Relaxed structures from a DFT study of N on C's site next to a vacancy of C in C (Fd-3m)

They can include metastable forms, forms that only their symmetry keeps from distorting, and reference structures, such as a clean host or a free molecule. Many lattices were held, and may come from another functional. Learned potentials proposed many of the starting structures, and made any amorphous part.

A supercell with the defect (214 C and 1 N atoms, charge -2, net moment 1 μB), relaxed in HSE06:
215
Lattice="0 0 10.6793 0 -10.6793 0 10.6793 0 0" pbc="T T T"
C 0.447 -10.233 0.445
C 4.003 -10.237 0.445
C 7.563 -10.233 0.446
C 5.79 -8.46 0.448
C 9.347 -8.452 0.443
C 2.227 -8.448 0.444
C 7.567 -6.673 0.445
C 0.476 -6.642 0.428
C 5.778 -4.897 0.445
C 9.355 -4.892 0.444
C 3.972 -3.146 0.428
C 7.563 -3.117 0.445
C 2.222 -1.346 0.444
C 5.782 -1.338 0.443
C 9.335 -1.326 0.449
C 4.001 -6.671 0.488
C 0.454 -3.124 0.473
C 3.116 -9.345 1.335
C 6.677 -9.347 1.335
C 10.24 -9.338 1.333
C 4.908 -7.578 1.337
C 8.46 -7.561 1.334
C 1.355 -7.541 1.324
C 6.675 -5.786 1.335
C 10.253 -5.77 1.33
C 4.871 -4.025 1.324
C 8.456 -4.004 1.334
C 3.1 -2.244 1.33
C 6.668 -2.231 1.333
C 10.222 -2.212 1.328
C 4.891 -0.45 1.334
C 1.335 -0.447 1.334
C 8.449 -0.44 1.333
N 3.208 -5.878 1.427
C 1.263 -3.933 1.409
C 2.225 -10.236 2.223
C 5.784 -10.238 2.225
C 9.347 -10.23 2.225
C 4.009 -8.462 2.228
C 7.569 -8.454 2.225
C 0.457 -8.44 2.22
C 2.268 -6.667 2.221
C 5.792 -6.679 2.229
C 9.356 -6.666 2.218
C 0.457 -4.861 2.215
C 3.997 -4.938 2.221
C 7.566 -4.895 2.223
C 2.191 -3.127 2.215
C 5.77 -3.127 2.22
C 9.343 -3.113 2.226
C 0.444 -1.333 2.226
C 3.996 -1.346 2.218
C 7.56 -1.337 2.225
C 1.338 -9.341 3.113
C 4.897 -9.349 3.116
C 8.457 -9.343 3.114
C 3.118 -7.576 3.127
C 6.68 -7.567 3.116
C 10.241 -7.558 3.11
C 1.349 -5.77 3.097
C 4.907 -5.788 3.128
C 8.458 -5.782 3.114
C 3.101 -4.018 3.097
C 6.672 -4.007 3.113
C 10.222 -4.01 3.129
C 1.34 -2.212 3.129
C 4.888 -2.232 3.11
C 8.452 -2.226 3.114
C 3.112 -0.448 3.114
C 6.673 -0.448 3.114
C 10.235 -0.443 3.114
C 0.445 -10.231 4.004
C 4.005 -10.238 4.004
C 7.565 -10.235 4.004
C 2.228 -8.459 4.009
C 5.787 -8.457 4.005
C 9.349 -8.451 4.002
C 0.456 -6.669 3.994
C 4.01 -6.679 4.012
C 7.568 -6.675 4.004
C 2.225 -4.895 3.999
C 5.789 -4.898 4.009
C 9.336 -4.889 4.013
C 0.443 -3.112 4.007
C 3.999 -3.126 3.994
C 7.561 -3.115 4.004
C 2.22 -1.327 4.013
C 5.781 -1.339 4.002
C 9.344 -1.334 4.003
C 3.115 -9.348 4.896
C 6.676 -9.346 4.895
C 10.236 -9.342 4.893
C 1.337 -7.563 4.892
C 4.898 -7.568 4.898
C 8.458 -7.563 4.894
C 3.115 -5.785 4.895
C 6.678 -5.785 4.897
C 10.237 -5.781 4.891
C 1.334 -4.004 4.893
C 4.893 -4.007 4.892
C 8.448 -4.006 4.899
C 3.111 -2.227 4.891
C 6.672 -2.226 4.893
C 10.233 -2.224 4.896
C 1.336 -0.439 4.899
C 4.893 -0.448 4.893
C 8.455 -0.445 4.894
C 2.224 -10.233 5.785
C 5.784 -10.236 5.785
C 9.345 -10.234 5.784
C 0.446 -8.453 5.783
C 4.006 -8.456 5.786
C 7.566 -8.454 5.785
C 2.226 -6.674 5.784
C 5.787 -6.676 5.786
C 9.347 -6.674 5.783
C 0.446 -4.894 5.782
C 4.004 -4.896 5.784
C 7.563 -4.894 5.785
C 2.224 -3.116 5.783
C 5.783 -3.116 5.783
C 9.342 -3.114 5.785
C 0.444 -1.333 5.785
C 4.004 -1.337 5.783
C 7.564 -1.336 5.784
C 1.337 -9.346 6.672
C 4.895 -9.345 6.677
C 8.455 -9.344 6.675
C 3.116 -7.566 6.674
C 6.675 -7.564 6.677
C 10.236 -7.563 6.673
C 1.336 -5.784 6.673
C 4.896 -5.786 6.674
C 8.452 -5.783 6.672
C 3.114 -4.005 6.673
C 6.676 -4.006 6.672
C 10.233 -4.004 6.673
C 1.334 -2.223 6.673
C 4.893 -2.226 6.673
C 8.454 -2.225 6.676
C 3.113 -0.442 6.672
C 6.674 -0.446 6.675
C 10.234 -0.444 6.676
C 0.445 -10.234 7.565
C 4.005 -10.234 7.567
C 7.565 -10.234 7.565
C 2.224 -8.459 7.559
C 5.784 -8.454 7.568
C 9.346 -8.453 7.565
C 0.446 -6.674 7.562
C 4.003 -6.672 7.565
C 7.564 -6.674 7.567
C 2.224 -4.894 7.565
C 5.789 -4.894 7.559
C 9.34 -4.895 7.559
C 0.447 -3.116 7.564
C 4.004 -3.116 7.562
C 7.564 -3.115 7.565
C 2.225 -1.33 7.559
C 5.783 -1.336 7.565
C 9.345 -1.335 7.566
C 1.343 -7.572 8.443
C 10.228 -5.777 8.444
C 4.903 -4.013 8.443
C 3.107 -2.219 8.444
C 3.114 -9.341 8.458
C 6.674 -9.344 8.456
C 10.236 -9.343 8.455
C 4.892 -7.562 8.458
C 8.456 -7.563 8.456
C 3.115 -5.784 8.454
C 6.671 -5.783 8.458
C 1.335 -4.005 8.453
C 8.455 -4.004 8.456
C 6.673 -2.226 8.455
C 10.236 -2.226 8.457
C 1.334 -0.446 8.456
C 4.893 -0.446 8.456
C 8.455 -0.445 8.456
C 2.225 -10.234 9.346
C 5.783 -10.235 9.345
C 9.345 -10.234 9.345
C 0.448 -8.452 9.343
C 7.565 -8.453 9.345
C 2.214 -6.663 9.343
C 9.348 -6.671 9.344
C 0.457 -4.902 9.344
C 3.993 -4.883 9.343
C 7.565 -4.895 9.346
C 2.232 -3.127 9.344
C 5.782 -3.118 9.343
C 9.35 -3.118 9.35
C 0.449 -1.341 9.35
C 4.001 -1.339 9.344
C 7.564 -1.336 9.345
C 4.003 -8.444 9.354
C 5.775 -6.672 9.354
C 1.336 -9.342 10.235
C 4.894 -9.344 10.236
C 8.455 -9.344 10.236
C 6.674 -7.564 10.236
C 10.238 -7.562 10.238
C 3.107 -7.546 10.247
C 1.301 -5.821 10.152
C 4.876 -5.777 10.247
C 8.458 -5.782 10.235
C 3.151 -3.971 10.152
C 6.672 -4.006 10.235
C 10.248 -4.006 10.241
C 1.336 -2.239 10.241
C 4.892 -2.229 10.238
C 8.454 -2.224 10.236
C 3.113 -0.449 10.235
C 6.674 -0.445 10.236
C 10.234 -0.445 10.236
